Relaxed structures: amorphous SiO2/HfO2 with an oxide layer of 75% Cs and 25% Dy

Each slab has the added oxide between SiO2 below and HfO2 above. Learned potentials melted, quenched and relaxed it. DFT then relaxed only its middle, for up to 12 steps.

A slab (Cs6Dy2Hf24O102Si24), relaxed in r2SCAN:
158
Lattice="10.5 0 0 0 10.5 0 0 0 30" pbc="T T F"
O 7.371 4.934 5.219
O 4.651 5.591 5.191
O 2.756 3.813 5.427
O 6.246 7.569 5.406
O 1.428 1.684 5.466
O 9.384 2.866 5.461
O 9.777 0.232 5.73
Si 6.162 5.963 5.708
O 4.251 1.66 5.893
Si 10.389 1.69 6.035
Si 8.045 3.649 6.047
Si 3.29 5.213 6.01
O 2.093 6.323 6.022
O 6.211 10.37 6.032
Si 2.782 2.344 6.115
O 6.855 2.518 6.071
O 8.3 8.687 6.179
O 0.492 8.458 6.369
Si 6.706 8.83 6.352
Si 5.757 1.38 6.506
Si 9.676 9.382 6.614
Si 1.117 7.121 7.06
O 6.214 5.723 7.313
O 8.59 4.231 7.487
O 3.717 4.89 7.54
O 10.267 6.33 7.546
O 10.495 1.789 7.666
O 2.528 2.356 7.734
O 6.161 8.542 7.848
O 5.701 1.542 8.119
O 9.468 9.701 8.185
Si 9.78 4.975 8.312
Si 5.046 5.304 8.345
O 2.06 7.514 8.332
O 0.676 4.146 8.351
Si 1.121 2.605 8.508
Si 5.249 8.367 9.137
O 5.574 4.117 9.241
O 4.834 6.749 9.216
O 3.941 9.361 9.191
Si 5.853 2.481 9.457
Si 10.101 9.395 9.639
O 1.148 10.011 9.655
O 9.406 5.105 9.894
Si 1.481 7.259 9.877
O 10.445 7.822 9.927
O 1.18 2.118 10.045
O 4.426 2.136 10.186
Si 2.665 9.63 10.203
O 7.15 2.255 10.27
O 6.217 8.818 10.368
O 1.384 5.781 10.524
O 8.868 9.758 10.652
O 2.471 8.124 10.83
Si 10.474 5.172 11.15
O 3.046 0.235 11.294
Si 7.46 9.244 11.345
Si 3.836 1.633 11.548
Si 1.189 2.387 11.645
O 0.292 3.714 11.813
O 2.723 2.692 12.108
Cs 4.881 6.69 12.125
O 7.721 7.97 12.271
O 9.892 5.985 12.375
O 6.992 10.441 12.363
Cs 8.135 2.636 12.612
O 0.625 1.267 12.682
O 4.954 1.505 12.698
O 0.507 9.108 12.777
O 4.636 9.332 13.134
Si 5.617 0.091 13.216
Dy 9.498 7.787 13.385
Si 0.81 10.407 13.656
O 2.216 10.312 14.456
O 9.993 0.045 14.71
O 5.704 0.314 14.832
Cs 4.996 5.021 15.205
Hf 4.114 9.532 15.206
O 9.174 8.13 15.542
O 5.106 7.922 15.658
Cs 2.13 2.277 15.992
Si 9.576 9.641 16.072
Cs 7.267 2.244 16.497
O 7.351 5.621 16.717
Dy 6.992 7.915 16.875
O 8.201 10.036 16.896
O 0.358 9.888 17.009
O 3.872 10.272 17.016
O 3.673 4.269 17.346
Cs 0.494 5.673 17.334
O 8.594 7.173 18.531
O 5.728 6.609 18.636
O 6.221 9.129 18.593
O 2.347 1.337 18.744
O 9.361 1.37 18.736
Hf 7.513 5.417 18.662
O 2.596 6.393 18.838
Hf 0.596 0.1 18.85
O 5.801 1.118 18.898
Hf 4.191 5.196 18.92
Hf 3.989 10.442 18.972
O 8.837 4.058 19.114
O 6.092 4.025 19.191
O 2.039 9.301 19.285
Hf 7.693 10.43 19.277
O 9.612 9.487 19.602
O 0.752 3.689 20.111
Hf 5.647 2.487 20.348
Hf 9.524 2.664 20.279
O 3.855 3.703 20.285
Hf 2.47 7.627 20.312
Hf 5.868 7.847 20.3
O 4.208 8.961 20.334
Hf 2.262 2.522 20.396
Hf 9.18 7.726 20.37
O 7.585 1.559 20.745
O 0.529 6.949 20.744
O 0.587 1.168 20.803
O 4.036 1.195 20.809
O 7.53 6.417 20.784
O 7.492 9.08 20.753
O 4.183 6.482 20.87
O 2.319 2.454 22.482
O 5.813 2.452 22.476
O 9.322 2.455 22.474
O 2.319 7.702 22.478
O 5.816 7.703 22.478
O 9.32 7.706 22.476
O 2.317 5.18 22.672
O 5.814 5.182 22.667
O 9.316 5.184 22.668
O 2.319 10.429 22.67
O 5.815 10.431 22.674
O 9.319 10.435 22.67
Hf 4.066 1.05 22.967
Hf 7.567 1.049 22.961
Hf 0.57 1.051 22.962
Hf 0.566 6.3 22.961
Hf 4.065 6.301 22.963
Hf 7.565 6.301 22.961
Hf 2.316 3.716 24.063
Hf 5.815 3.715 24.057
Hf 9.316 3.714 24.056
Hf 2.317 8.965 24.061
Hf 5.816 8.964 24.062
Hf 9.318 8.967 24.058
O 0.567 2.426 24.433
O 4.068 2.427 24.436
O 7.568 2.425 24.427
O 0.567 7.677 24.43
O 4.066 7.675 24.433
O 7.568 7.676 24.43
O 0.564 4.867 24.487
O 4.066 4.868 24.489
O 7.564 4.865 24.483
O 0.567 10.118 24.487
O 4.065 10.117 24.494
O 7.567 10.117 24.487

A slab (Cs6Dy2Hf24O102Si24), relaxed in r2SCAN:
158
Lattice="10.5 0 0 0 10.5 0 0 0 30" pbc="T T F"
O 0.847 8.879 5.057
O 0.932 1.259 5.273
O 0.265 6.257 5.384
O 2.784 7.264 5.399
Si 1.23 7.497 5.827
Si 0.783 10.255 5.908
O 1.045 3.868 5.978
O 8.918 4.305 6.046
O 5.348 8.243 6.01
O 4.71 5.647 6.137
Si 10.377 4.962 6.291
Si 4.135 7.156 6.256
Si 1.398 2.364 6.402
O 9.794 10.191 6.505
O 8.168 1.87 6.628
O 2.973 2.084 6.703
O 4.761 0.127 6.794
O 6.418 3.913 6.824
O 2.071 10.156 6.927
Si 7.937 3.423 7.001
O 7.31 9.97 7.009
Si 5.804 9.42 7.078
Si 8.584 0.428 7.252
Si 3.33 0.616 7.333
Si 5.347 4.935 7.453
O 1.03 7.616 7.457
O 0.608 2.029 7.783
O 3.703 7.353 7.815
O 10.328 5.417 7.853
O 4.253 4.157 8.362
O 5.888 6.121 8.475
O 8.192 3.64 8.575
Si 0.256 6.779 8.622
O 5.713 8.797 8.581
O 9.165 0.664 8.773
O 3.46 0.611 8.94
Si 4.938 7.411 8.872
Si 0.027 1.44 9.178
O 9.413 7.593 9.235
Si 3.98 3.675 9.862
O 1.113 6.362 9.929
O 1.151 0.638 10.073
O 10.164 2.692 10.092
O 2.641 2.797 10.055
O 5.304 2.775 10.126
Si 8.861 3.642 10.064
Si 2.696 1.186 10.223
O 4.642 7.2 10.427
O 9.448 5.016 10.684
Si 8.803 7.859 10.765
O 3.795 4.888 10.951
O 7.816 2.873 11.052
O 8.371 9.38 11.124
Si 0.233 5.899 11.289
Si 5.026 5.883 11.346
O 7.496 6.994 11.287
Si 6.272 3.151 11.392
O 6.222 4.782 11.422
O 3.46 0.758 11.578
O 10.032 7.354 11.723
O 5.925 10.319 11.788
Cs 2.47 8.509 12.315
Si 7.402 9.871 12.397
Si 4.86 0.81 12.527
O 1.083 5.37 12.474
O 5.493 2.337 12.557
O 5.297 6.652 12.759
Si 6.95 6.988 12.863
Cs 10.448 2.62 13.137
O 8.037 0.49 13.284
O 7.129 8.52 13.334
O 7.651 5.981 13.871
O 4.51 0.374 14.002
O 7.512 3.307 14.225
Cs 3.309 4.533 14.177
O 2.35 1.9 14.899
Si 7.638 4.7 15.013
Cs 0.079 6.982 15.012
Dy 7.786 1.418 15.32
O 9.918 1.126 15.583
O 9.044 4.85 15.783
Hf 4.033 1.329 15.859
O 6.396 5.022 16.019
Cs 4.006 8.074 16.355
O 5.974 0.545 16.463
Hf 1.081 1.526 16.501
O 4.174 3.21 16.628
O 1.146 3.542 16.733
O 2.754 0.374 16.947
O 7.63 2.713 17.099
O 1.989 6.195 17.076
Cs 7.614 7.583 17.226
Dy 9.492 3.757 17.689
Hf 2.702 4.398 17.746
Hf 6.144 3.935 17.784
O 0.056 1.801 18.293
O 4.605 5.283 18.297
O 10.459 8.602 18.375
Hf 6.285 0.34 18.53
O 10.009 5.713 18.531
O 5.067 9.333 18.523
O 5.489 2.208 18.722
Hf 1.098 6.997 18.803
O 8.033 10.141 18.944
O 7.614 4.676 18.979
O 2.579 2.816 19.136
O 2.81 7.841 19.439
O 2.228 5.319 19.549
O 8.079 7.477 19.993
Hf 9.396 9.096 20.005
Hf 0.875 1.95 20.051
Hf 4.131 2.086 20.219
Hf 4.041 5.823 20.195
Hf 8.908 5.766 20.208
Hf 3.92 9.271 20.189
O 2.75 0.519 20.258
O 5.364 0.399 20.574
O 10.467 3.671 20.561
O 10.467 0.252 20.674
O 4.88 3.973 20.676
O 0.051 7.253 20.653
O 5.053 7.465 20.703
O 3.95 2.121 22.3
O 9.197 2.119 22.297
O 3.945 5.613 22.302
O 9.194 5.613 22.304
O 3.948 9.112 22.304
O 9.196 9.11 22.302
O 1.222 2.115 22.497
O 6.474 2.114 22.492
O 1.22 5.614 22.506
O 6.471 5.613 22.5
O 1.222 9.112 22.5
O 6.472 9.113 22.497
Hf 0.11 0.364 22.784
Hf 5.36 0.364 22.786
Hf 0.107 3.864 22.789
Hf 5.356 3.863 22.785
Hf 0.107 7.363 22.793
Hf 5.357 7.361 22.786
Hf 2.695 2.114 23.884
Hf 7.944 2.114 23.881
Hf 2.693 5.612 23.889
Hf 7.942 5.612 23.887
Hf 2.693 9.112 23.888
Hf 7.942 9.112 23.885
O 1.547 0.364 24.311
O 3.988 0.366 24.256
O 6.797 0.365 24.31
O 9.236 0.366 24.251
O 1.545 3.862 24.316
O 3.985 3.863 24.259
O 6.795 3.862 24.31
O 9.236 3.862 24.261
O 1.544 7.365 24.32
O 3.985 7.363 24.257
O 6.794 7.364 24.313
O 9.235 7.363 24.262
